Relaxed point defects in MgAl2O4 (P3m1)

Each is one defect in a periodic cell, named by the atoms that it adds and removes. Nearby atoms may have rearranged, and its site needn't be the most stable one. Unless it was free, the lattice is the bulk crystal's, which may come from another functional.

N in place of one O atom (Al36Mg18NO71, charge +1, atomic moments summing to 1.4 μB), loosely relaxed in r2SCAN:
126
Lattice="8.5657 4.9454 0 0 9.8908 0 0 0 14.067" pbc="T T T"
Al 1.448 2.46 0.015
Al 4.259 2.459 0.015
Al 0 4.974 0.015
Al 5.708 4.974 0.016
Al 1.4 7.404 0.016
Al 4.308 7.403 0.015
Al 7.112 7.402 0.015
Al 2.854 9.915 0.014
Al 7.162 12.347 0.015
O 2.854 1.648 1.021
O 5.709 6.593 1.036
O 8.565 11.538 1.036
O -0.001 1.739 1.156
O 1.347 4.075 1.156
O 4.359 4.074 1.155
O 7.054 4.072 1.156
O 2.854 6.689 1.156
O 1.505 9.022 1.155
O 4.202 9.021 1.156
O 7.22 9.018 1.156
O 5.708 11.629 1.156
Al 2.854 4.949 1.761
Al 8.56 4.943 1.76
Al 5.713 9.888 1.76
Al 5.71 3.297 2.416
Al 2.854 8.24 2.416
Al 8.563 8.242 2.417
Mg 2.853 1.647 3
Mg 5.709 6.593 3.028
Mg 8.564 11.538 3.028
O 1.256 2.57 3.535
O 4.451 2.569 3.535
O 5.71 4.748 3.539
O 8.552 4.938 3.516
O 2.853 4.958 3.516
O 1.597 7.515 3.54
O 4.11 7.516 3.54
O 7.307 7.517 3.541
O 2.854 9.694 3.535
O 8.563 9.693 3.541
O 5.721 9.883 3.515
O 6.966 12.461 3.54
Al 1.412 4.128 4.683
Al 4.296 4.129 4.681
Al 7.128 4.115 4.698
Al 2.854 6.603 4.699
Al 8.55 6.602 4.682
Al 1.426 9.049 4.681
Al 4.282 9.051 4.682
Al 7.144 9.061 4.701
Al 5.723 11.546 4.682
O 1.291 0.745 5.606
O 2.855 3.452 5.606
O 1.537 5.707 5.642
O 4.172 5.707 5.641
O 7.246 5.704 5.642
O 5.709 8.368 5.643
O 4.415 10.638 5.607
O 7.028 10.651 5.643
O 8.563 13.313 5.642
O 0.003 3.294 5.671
O 5.705 3.293 5.668
O 2.854 8.247 5.669
Mg 2.852 1.648 6.207
Mg 5.709 6.593 6.432
Mg 8.565 11.539 6.432
Mg 2.855 4.933 7.04
Mg 0.009 9.895 7.04
Mg 5.699 9.896 7.04
Mg 5.712 3.297 7.653
Mg 2.855 8.239 7.654
Mg 8.563 8.243 7.657
N 2.868 11.539 8.241
O 0.036 1.526 8.419
O 1.552 4.148 8.419
O 4.163 4.15 8.42
O 7.248 4.186 8.4
O 2.853 6.463 8.4
O 0 6.594 8.421
O 5.709 6.592 8.421
O 7.024 9.131 8.399
O 1.341 9.155 8.42
O 4.366 9.157 8.42
O 5.674 11.421 8.42
Al 1.435 5.778 9.408
Al 4.272 5.783 9.408
Al 7.132 5.758 9.408
Al 5.724 8.244 9.408
Al 7.143 10.699 9.408
Al 8.548 13.188 9.408
Al 2.859 3.389 9.51
Al 1.344 10.663 9.511
Al 4.359 10.672 9.51
O 5.741 9.872 10.45
O 2.856 4.982 10.451
O 8.531 14.815 10.452
O 1.605 2.369 10.56
O 4.109 2.372 10.571
O 0.011 5.135 10.565
O 5.697 5.137 10.563
O 1.255 7.332 10.563
O 4.453 7.333 10.564
O 6.978 7.313 10.565
O 2.853 10.092 10.566
O 7.296 12.256 10.564
Mg 5.717 3.301 11.142
Mg 2.853 8.234 11.141
Mg 8.561 8.244 11.139
Al 5.71 6.594 11.728
Al 8.565 11.538 11.728
Al 2.854 1.648 11.752
Mg 8.554 4.939 12.343
Mg 2.854 4.956 12.342
Mg 5.72 9.884 12.342
O 1.576 0.91 13.014
O 2.853 3.123 13.014
O 1.275 5.859 13.021
O 4.433 5.858 13.021
O 6.983 5.856 13.021
O 5.711 8.066 13.021
O 4.132 10.8 13.014
O 7.29 10.8 13.021
O 8.563 13.011 13.021
O 0 3.296 13.184
O 5.707 3.295 13.185
O 2.854 8.243 13.184

N in place of one O atom (Al36Mg18NO71, charge +3), loosely relaxed in r2SCAN:
126
Lattice="8.5657 4.9454 0 0 9.8908 0 0 0 14.067" pbc="T T T"
Al 1.446 2.463 0.04
Al 4.259 2.464 0.042
Al 5.71 4.975 0.045
Al 1.393 7.406 0.028
Al 4.311 7.408 0.026
Al 7.119 7.4 0.036
Al 2.852 9.913 0.019
Al 8.558 9.917 0.046
Al 7.148 12.343 0.038
O 2.854 1.649 1.014
O 5.712 6.596 1.036
O 8.559 11.54 1.035
O 2.852 6.685 1.148
O 1.499 9.024 1.139
O 4.205 9.024 1.137
O 0.004 1.74 1.163
O 1.354 4.082 1.164
O 4.355 4.083 1.166
O 7.051 4.076 1.164
O 7.224 9.017 1.161
O 5.703 11.632 1.163
Al 8.561 4.944 1.767
Al 2.854 4.955 1.786
Al 5.715 9.888 1.756
Al 0.007 3.308 2.428
Al 5.712 3.315 2.431
Al 2.854 8.24 2.403
Mg 2.861 1.661 2.993
Mg 5.721 6.597 3.021
Mg 8.559 11.539 3.02
O 1.268 2.584 3.545
O 4.453 2.588 3.545
O 8.552 4.939 3.522
O 2.856 4.958 3.547
O 1.593 7.516 3.523
O 4.117 7.514 3.518
O 7.314 7.524 3.547
O 2.857 9.703 3.506
O 5.736 9.881 3.507
O 0.009 4.756 3.556
O 5.712 4.761 3.561
O 6.975 12.476 3.551
Al 1.424 9.068 4.642
Al 4.298 9.063 4.636
Al 1.417 4.129 4.704
Al 4.302 4.131 4.705
Al 7.135 4.127 4.705
Al 2.856 6.597 4.666
Al 8.554 6.619 4.667
Al 7.151 9.068 4.693
Al 5.736 11.562 4.66
O 1.289 0.77 5.582
O 2.859 8.256 5.601
O 5.704 8.386 5.649
O 4.443 10.652 5.562
O 7.035 10.661 5.641
O 0.001 3.304 5.691
O 5.719 3.303 5.69
O 2.86 3.435 5.664
O 1.548 5.721 5.672
O 4.165 5.72 5.671
O 7.253 5.72 5.652
O 0.025 8.396 5.675
Mg 2.876 11.484 6.179
Mg 5.72 6.609 6.403
Mg 8.553 11.552 6.403
Mg 0.019 0.082 6.992
Mg 2.853 4.922 7.044
Mg 5.708 9.95 6.978
Mg 2.828 8.08 7.474
Mg 5.716 3.31 7.662
Mg 8.551 8.254 7.664
N 2.965 10.435 8.009
O 4.064 9.435 8.203
O 1.77 9.585 8.24
O 2.839 6.475 8.429
O 5.716 6.628 8.435
O 6.935 9.111 8.398
O 8.533 11.577 8.435
O 7.341 14.06 8.396
O 0.034 1.536 8.477
O 1.543 4.164 8.463
O 4.158 4.168 8.463
O 5.653 11.422 8.454
Al 7.143 5.744 9.407
Al 1.403 5.806 9.42
Al 4.28 5.81 9.42
Al 7.096 10.68 9.409
Al 5.878 8.162 9.543
Al 1.307 0.835 9.629
Al 2.851 3.524 9.587
Al 4.345 10.723 9.575
Al 8.35 13.09 9.559
O 5.674 9.81 10.427
O 8.562 14.742 10.441
O 1.625 2.399 10.531
O 4.064 2.396 10.524
O 2.844 5.063 10.509
O 1.195 7.371 10.54
O 4.489 7.365 10.543
O 5.716 5.14 10.553
O 7.048 7.269 10.62
O 2.838 10.104 10.604
O 8.538 10.085 10.553
O 7.191 12.205 10.626
Mg 0.029 3.326 11.209
Mg 5.65 3.324 11.213
Mg 2.844 8.22 11.165
Al 2.855 1.656 11.799
Al 5.724 6.571 11.78
Al 8.533 11.511 11.781
Mg 2.849 4.976 12.412
Mg 5.709 9.873 12.361
Mg 8.555 14.814 12.379
O 1.571 0.923 13.002
O 2.853 3.128 13.006
O 6.99 5.844 13.031
O 1.252 5.861 13.015
O 4.445 5.86 13.017
O 5.721 8.057 13.014
O 4.133 10.815 13.002
O 7.276 10.785 13.033
O 8.544 12.996 13.015
O 0.008 3.298 13.2
O 5.696 3.3 13.203
O 2.85 8.238 13.177

N in place of one O atom (Al36Mg18NO71, atomic moments summing to 0.7 μB), loosely relaxed in r2SCAN:
126
Lattice="8.5657 4.9454 0 0 9.8908 0 0 0 14.067" pbc="T T T"
Al 1.465 2.467 0.004
Al 0.01 4.981 0.01
Al 5.719 4.978 0.001
Al 1.417 7.405 -0.001
Al 4.323 7.404 0.006
Al 2.871 9.921 0.001
Al 7.172 12.35 0.005
Al 4.267 12.352 0.013
O 0.011 6.6 1.035
O 5.726 6.595 1.031
O 2.865 11.542 1.036
O 0.009 1.763 1.131
O 1.54 9.012 1.125
O 7.059 13.965 1.142
O 1.356 4.079 1.16
O 4.377 4.08 1.165
O 2.871 6.686 1.157
O 4.218 9.02 1.157
O 7.228 9.025 1.16
O 5.724 11.639 1.164
Al 0.023 9.896 1.679
Al 2.864 4.946 1.762
Al 5.72 9.896 1.762
Al 5.727 3.311 2.422
Al 2.868 8.238 2.419
Al 8.563 8.241 2.42
Mg 0.009 6.601 3.032
Mg 5.723 6.593 3.023
Mg 2.862 11.539 3.034
O 1.242 2.546 3.539
O 0.012 4.75 3.543
O 2.865 4.93 3.522
O 1.622 7.493 3.542
O 4.127 7.516 3.546
O 2.873 9.691 3.538
N 0.076 9.904 3.501
O 5.723 9.91 3.522
O 4.469 12.465 3.542
O 5.722 4.755 3.562
O 7.297 7.54 3.552
O 6.994 12.504 3.554
Al 1.414 4.113 4.704
Al 4.28 4.118 4.699
Al 2.857 6.604 4.701
Al 8.531 6.608 4.732
Al 1.426 9.054 4.699
Al 4.27 9.063 4.703
Al 7.143 9.072 4.698
Al 5.708 11.55 4.703
Al 7.093 4.121 4.782
O 2.849 3.419 5.634
O 1.537 5.703 5.638
O 4.168 5.706 5.641
O 5.706 8.38 5.641
O 4.39 10.655 5.637
O 7.029 10.66 5.636
O 1.311 0.766 5.656
O 5.686 3.288 5.692
O 7.227 5.714 5.689
O 2.855 8.241 5.676
O 8.559 8.253 5.68
O 8.554 13.314 5.666
Mg 2.856 1.65 6.452
Mg 0.003 6.586 6.455
Mg 5.687 6.612 6.462
Mg 0.007 0.005 7.068
Mg 2.854 4.946 7.05
Mg 5.711 9.897 7.05
Mg 0.001 3.298 7.674
Mg 5.712 3.301 7.685
Mg 2.854 8.248 7.671
O 0.006 1.53 8.409
O 2.86 1.653 8.428
O 1.536 4.185 8.4
O 4.176 4.188 8.399
O 7.248 4.185 8.408
O 2.858 6.474 8.397
O 0.003 6.596 8.429
O 5.711 6.599 8.431
O 1.326 9.132 8.408
O 4.392 9.131 8.398
O 7.033 9.133 8.397
O 5.714 11.418 8.4
Al 1.425 0.825 9.407
Al 2.859 3.31 9.403
Al 1.439 5.768 9.401
Al 4.277 5.769 9.403
Al 7.15 5.769 9.404
Al 0.004 8.254 9.406
Al 5.713 8.255 9.402
Al 4.295 10.713 9.402
Al 7.134 10.713 9.403
O 0.005 0.003 10.415
O 2.858 4.95 10.413
O 5.714 9.893 10.413
O 1.599 2.383 10.575
O 4.126 2.383 10.571
O 0.004 5.138 10.571
O 5.714 5.138 10.572
O 1.269 7.326 10.572
O 4.451 7.326 10.572
O 6.979 7.328 10.571
O 2.862 10.085 10.574
O 7.307 12.271 10.574
Mg 0.006 3.301 11.122
Mg 5.717 3.301 11.126
Mg 2.861 8.246 11.121
Al 2.865 1.654 11.715
Al 0.006 6.596 11.714
Al 5.717 6.597 11.712
Mg 2.864 4.949 12.3
Mg 0.012 9.895 12.297
Mg 5.72 9.894 12.3
O 2.868 3.132 13.023
O 1.289 5.858 13.019
O 4.441 5.857 13.019
O 7.001 5.858 13.016
O 0.009 8.076 13.018
O 5.722 8.075 13.017
O 1.587 10.805 13.019
O 4.148 10.806 13.021
O 7.295 10.803 13.022
O 0.01 3.31 13.181
O 2.876 8.239 13.178
O 5.716 13.188 13.186
Al 7.124 7.41 14.065

N in place of one O atom (Al36Mg18NO71, charge +2, atomic moments summing to 0.7 μB), loosely relaxed in r2SCAN:
126
Lattice="8.5657 4.9454 0 0 9.8908 0 0 0 14.067" pbc="T T T"
Al 1.444 2.458 0.017
Al 4.256 2.458 0.033
Al 5.709 4.968 0.03
Al 1.396 7.404 0.028
Al 4.31 7.398 0.022
Al 7.114 7.394 0.024
Al 2.851 9.91 0.014
Al 8.561 9.917 0.037
Al 7.154 12.342 0.033
O 2.85 1.645 1.013
O 5.712 6.586 1.038
O 8.563 11.538 1.043
O 1.503 9.019 1.147
O 4.205 9.02 1.147
O 0.001 1.736 1.152
O 1.351 4.077 1.154
O 4.354 4.07 1.168
O 2.852 6.684 1.155
O 7.222 9.015 1.16
O 5.703 11.626 1.167
O 7.048 13.957 1.159
Al 2.853 4.949 1.775
Al 5.714 9.882 1.765
Al 8.558 14.83 1.754
Al 0.001 3.305 2.415
Al 5.705 3.295 2.431
Al 2.857 8.238 2.41
Mg 2.856 1.651 2.987
Mg 5.716 6.588 3.026
Mg 8.563 11.539 3.03
O 1.265 2.582 3.527
O 0.003 4.751 3.546
O 2.854 4.957 3.533
O 1.596 7.517 3.534
O 4.116 7.51 3.528
O 7.311 7.519 3.534
O 2.864 9.697 3.519
O 5.728 9.879 3.518
O 8.547 14.821 3.507
O 4.449 2.568 3.555
O 5.706 4.746 3.553
O 6.968 12.464 3.555
Al 1.414 4.129 4.69
Al 4.299 4.129 4.7
Al 2.853 6.598 4.684
Al 8.551 6.612 4.65
Al 1.431 9.059 4.661
Al 4.299 9.051 4.656
Al 7.152 9.063 4.699
Al 5.732 11.547 4.691
Al 7.133 14.008 4.699
O 1.288 0.769 5.556
O 2.855 3.447 5.64
O 7.246 5.716 5.63
O 2.864 8.248 5.636
O 5.714 8.365 5.642
O 4.437 10.625 5.607
O 0.006 3.292 5.672
O 5.714 3.299 5.69
O 1.536 5.712 5.654
O 4.165 5.714 5.659
O 0.017 8.393 5.668
O 7.038 10.649 5.651
Mg 2.869 11.512 6.166
Mg 5.718 6.592 6.415
Mg 8.562 11.552 6.43
Mg 0.001 0.087 6.985
Mg 2.848 4.936 7.044
Mg 5.72 9.889 7.039
Mg 3.014 8.193 7.558
Mg 0.008 3.297 7.655
Mg 5.712 13.182 7.672
O 1.822 9.708 8.128
N 2.604 10.912 8.113
O 4.148 4.157 8.444
O 2.826 6.494 8.409
O 5.706 6.567 8.418
O 4.436 9.089 8.441
O 7.048 9.124 8.421
O 5.656 11.401 8.439
O 8.542 11.59 8.447
O 7.338 14.052 8.387
O 1.546 4.164 8.451
O 8.556 6.477 8.462
Al 1.412 5.809 9.411
Al 4.27 5.798 9.415
Al 7.114 5.76 9.399
Al 5.748 8.22 9.424
Al 7.103 10.667 9.426
Al 4.34 10.607 9.502
Al 1.313 0.894 9.607
Al 2.84 3.482 9.561
Al 8.349 13.101 9.559
O 0.006 9.814 10.413
O 4.046 2.352 10.487
O 2.846 5.038 10.485
O 1.202 7.384 10.543
O 5.728 9.85 10.473
O 1.592 2.418 10.579
O 5.714 5.108 10.557
O 0.001 5.16 10.571
O 4.462 7.315 10.575
O 6.989 7.286 10.578
O 2.818 10.082 10.596
O 7.206 12.221 10.637
Mg 5.623 3.285 11.185
Mg 2.851 8.216 11.158
Mg 8.53 8.278 11.173
Al 5.712 6.574 11.745
Al 2.855 11.532 11.772
Al 8.545 11.521 11.777
Mg 8.553 14.816 12.345
Mg 2.847 4.966 12.382
Mg 5.713 9.871 12.368
O 1.569 0.911 13.005
O 2.86 3.121 13.004
O 4.439 5.848 13.026
O 6.988 5.842 13.021
O 1.263 5.862 13.021
O 5.715 8.052 13.023
O 4.131 10.807 13.007
O 7.282 10.788 13.041
O 8.551 13.004 13.022
O -0.001 3.299 13.19
O 5.696 3.288 13.198
O 2.851 8.235 13.185

N in place of one O atom (Al84Mg42NO167, charge -1), relaxed in r2SCAN:
294
Lattice="2.8552 14.8363 0 -11.421 9.8908 0 -2.8552 4.9454 14.067" pbc="T T T"
Al -1.444 2.456 0.01
Al -5.705 4.971 0.012
Al 0.001 4.977 0.007
Al -7.11 7.401 0.01
Al -4.304 7.401 0.012
Al -1.4 7.407 0.01
Al 1.404 7.409 0.01
Al -8.572 9.913 0.01
Al -2.859 9.919 0.01
Al -9.976 12.347 0.01
Al -7.171 12.345 0.011
Al -4.263 12.347 0.01
Al -1.457 12.349 0.009
Al 1.45 12.358 0.013
Al -5.712 14.863 0.015
Al 0.005 14.859 0.01
Al -7.114 17.296 0.014
Al -4.306 17.293 0.014
Al -1.396 17.29 0.011
Al -8.565 19.819 0.012
Al -7.161 22.248 0.012
O -5.703 6.589 1.035
O 0.002 6.602 1.032
O -8.568 11.538 1.032
O -2.863 11.536 1.032
O -5.711 16.484 1.039
O 0.002 16.484 1.031
O -8.566 21.433 1.034
O 0 1.762 1.132
O -1.347 4.087 1.15
O -9.895 9.01 1.134
O -10.073 13.979 1.15
O 1.328 13.956 1.134
O -4.36 4.072 1.16
O -2.852 6.688 1.16
O -7.208 9.014 1.152
O -4.202 9.019 1.16
O -1.509 9.021 1.159
O -5.714 11.63 1.16
O -0.012 11.626 1.152
O -7.061 13.965 1.161
O -4.367 13.963 1.161
O -1.36 13.96 1.151
O -8.565 16.581 1.161
O -2.855 16.574 1.16
O -9.913 18.914 1.16
O -7.216 18.913 1.161
O -4.199 18.908 1.161
O -5.699 21.515 1.153
Al -2.852 4.944 1.763
Al -5.714 9.888 1.764
Al 0 9.894 1.764
Al -8.569 14.838 1.764
Al -2.856 14.833 1.764
Al -5.707 19.783 1.765
Al -8.566 24.727 1.795
Al -8.563 8.241 2.424
Al -2.855 8.243 2.418
Al -11.421 13.19 2.422
Al -5.721 13.184 2.419
Al -0.003 13.186 2.424
Al -8.564 18.143 2.419
Al -2.848 18.126 2.419
Mg -5.704 6.588 3.031
Mg 0.002 6.602 3.029
Mg -8.592 11.525 3.035
Mg -2.864 11.537 3.029
Mg -5.711 16.485 3.036
Mg 0.025 16.469 3.034
Mg -8.565 21.459 3.036
O -1.273 2.614 3.536
O -2.866 4.958 3.52
O -7.295 7.509 3.539
O -4.111 7.519 3.539
O -1.6 7.517 3.539
O -8.521 9.685 3.538
O -2.854 9.692 3.539
O -5.694 9.894 3.521
O -0.005 9.875 3.521
O 1.227 12.428 3.538
O -10.15 12.505 3.537
O -6.978 12.458 3.539
O -4.461 12.462 3.539
O -1.271 12.454 3.539
O -5.716 14.636 3.539
O -0.045 14.63 3.538
O -11.422 14.655 3.537
O -2.873 14.836 3.52
O -8.557 14.851 3.52
O -9.819 17.413 3.539
O -7.308 17.413 3.539
O -4.108 17.404 3.539
O -1.59 17.401 3.538
O -8.564 19.595 3.539
O -2.852 19.578 3.539
O -5.702 19.766 3.522
O -6.938 22.319 3.539
N -8.566 24.727 3.556
Al -1.413 4.109 4.701
Al -2.857 6.601 4.695
Al -7.156 9.06 4.702
Al -4.276 9.065 4.695
Al -1.432 9.062 4.696
Al -11.421 11.486 4.664
Al -5.714 11.546 4.696
Al 0.004 11.559 4.702
Al -10.01 14 4.701
Al -7.136 14.007 4.695
Al -4.292 14.008 4.695
Al -1.41 14.004 4.702
Al -8.566 16.493 4.695
Al -2.853 16.489 4.695
Al -9.986 18.956 4.696
Al -7.144 18.957 4.696
Al -4.276 18.952 4.695
Al -1.433 18.951 4.695
Al -5.713 21.45 4.702
Al -9.948 23.93 4.664
Al -7.184 23.929 4.664
O -4.178 5.708 5.636
O -1.541 5.706 5.636
O -5.708 8.372 5.637
O 0.001 8.364 5.637
O -1.316 10.649 5.638
O -7.02 10.654 5.643
O -4.388 10.655 5.637
O -8.562 13.321 5.643
O -2.858 13.315 5.636
O -9.882 15.598 5.636
O -7.247 15.6 5.637
O -4.177 15.597 5.636
O -1.546 15.598 5.643
O -5.709 18.256 5.637
O -0.006 18.266 5.641
O -10.105 20.534 5.643
O -7.025 20.535 5.644
O -4.392 20.54 5.637
O -2.855 8.242 5.667
O -10.086 10.662 5.692
O -11.422 13.187 5.663
O -5.712 13.189 5.667
O 0.001 13.188 5.664
O -8.565 18.133 5.667
O -2.856 18.132 5.667
O -5.711 23.079 5.665
O -8.566 23.185 5.692
O -9.901 25.498 5.692
Mg -5.715 6.597 6.443
Mg -2.85 11.541 6.443
Mg -11.422 16.479 6.442
Mg -5.711 16.484 6.446
Mg -8.558 11.545 6.454
Mg -0.009 16.489 6.453
Mg -8.565 21.421 6.456
Mg -2.856 4.945 7.044
Mg -5.71 9.892 7.045
Mg -8.568 14.835 7.045
Mg -2.855 14.835 7.045
Mg -11.419 19.782 7.046
Mg -5.71 19.783 7.046
Mg -8.565 24.727 7.052
Mg -2.854 8.243 7.659
Mg -11.422 13.173 7.65
Mg -5.71 13.187 7.66
Mg 0.013 13.195 7.651
Mg -8.566 18.132 7.66
Mg -2.855 18.133 7.66
Mg -5.721 23.085 7.652
O -1.532 4.18 8.394
O -2.855 6.472 8.394
O -5.711 6.594 8.425
O -7.034 9.127 8.395
O -4.387 9.128 8.394
O -1.322 9.129 8.395
O -11.42 11.419 8.419
O -5.708 11.418 8.397
O -8.56 11.54 8.437
O -2.853 11.54 8.427
O -9.89 14.069 8.395
O -7.243 14.073 8.396
O -4.177 14.072 8.395
O -1.53 14.073 8.396
O -8.567 16.362 8.395
O -2.857 16.364 8.396
O -11.421 16.484 8.425
O -5.712 16.484 8.428
O -0.004 16.487 8.436
O -10.098 19.018 8.398
O -7.033 19.017 8.398
O -4.389 19.018 8.396
O -1.323 19.019 8.395
O -11.419 21.312 8.397
O -5.712 21.311 8.397
O -8.565 21.425 8.44
O -9.888 23.962 8.42
O -7.241 23.962 8.42
Al -4.272 5.764 9.398
Al -1.439 5.76 9.396
Al -5.712 8.255 9.397
Al -10.004 10.708 9.407
Al -7.126 10.708 9.4
Al -4.292 10.709 9.398
Al -1.414 10.712 9.397
Al -8.566 13.198 9.401
Al -2.852 13.202 9.397
Al -9.985 15.65 9.397
Al -7.151 15.653 9.399
Al -4.273 15.653 9.399
Al -1.438 15.655 9.4
Al -11.421 18.145 9.399
Al -5.711 18.145 9.399
Al 0 18.146 9.4
Al -10.004 20.6 9.403
Al -7.127 20.6 9.403
Al -4.295 20.601 9.398
Al -8.565 23.092 9.409
Al -9.982 25.545 9.407
O -2.856 4.947 10.415
O -5.707 9.891 10.415
O -8.567 14.835 10.415
O -2.857 14.837 10.416
O -11.421 19.781 10.417
O -5.71 19.78 10.417
O -8.565 24.727 10.432
O -4.448 7.324 10.566
O -8.558 10.082 10.576
O -2.853 10.084 10.568
O -9.821 12.269 10.576
O -7.298 12.269 10.573
O -4.115 12.27 10.568
O -1.591 12.27 10.569
O -11.421 15.026 10.566
O -5.712 15.026 10.569
O -0.004 15.03 10.576
O -12.683 17.213 10.565
O -10.16 17.211 10.568
O -6.976 17.212 10.569
O -4.451 17.213 10.569
O -1.267 17.215 10.571
O -8.566 19.968 10.577
O -2.857 19.973 10.566
O -9.828 22.154 10.58
O -7.302 22.154 10.58
O -4.117 22.16 10.569
O -10.162 27.107 10.573
Mg -2.855 8.243 11.118
Mg -11.42 13.185 11.117
Mg -5.707 13.188 11.125
Mg -8.569 18.129 11.127
Mg -2.859 18.135 11.121
Mg -11.419 23.082 11.123
Mg -5.71 23.078 11.123
Al -8.559 11.538 11.719
Al -2.853 11.542 11.715
Al -11.423 16.483 11.715
Al -5.714 16.484 11.715
Al -0.003 16.489 11.72
Al -8.566 21.426 11.722
Al -2.854 21.43 11.716
Mg -2.855 4.944 12.305
Mg -5.705 9.889 12.303
Mg -8.571 14.83 12.304
Mg -2.856 14.843 12.304
Mg -11.422 19.781 12.305
Mg -5.711 19.781 12.305
Mg -8.564 24.729 12.315
O -5.708 8.07 13.021
O -7.279 10.797 13.025
O -4.133 10.808 13.019
O -1.574 10.808 13.019
O -8.558 13.012 13.023
O -2.854 13.023 13.021
O -12.698 15.747 13.012
O -10.144 15.744 13.021
O -6.996 15.743 13.021
O -4.438 15.744 13.019
O -1.282 15.749 13.025
O -11.424 17.962 13.021
O -5.719 17.959 13.019
O -9.846 20.69 13.028
O -7.287 20.688 13.028
O -4.134 20.689 13.021
O -1.579 20.692 13.011
O -8.565 22.906 13.028
O -10.141 25.64 13.025
O -6.982 25.632 13.023
O -11.422 27.851 13.016
O -2.855 8.254 13.173
O -11.41 13.181 13.175
O -5.709 13.188 13.188
O -8.571 18.132 13.189
O -2.867 18.128 13.175
O -11.419 23.083 13.189
O -5.708 23.075 13.189
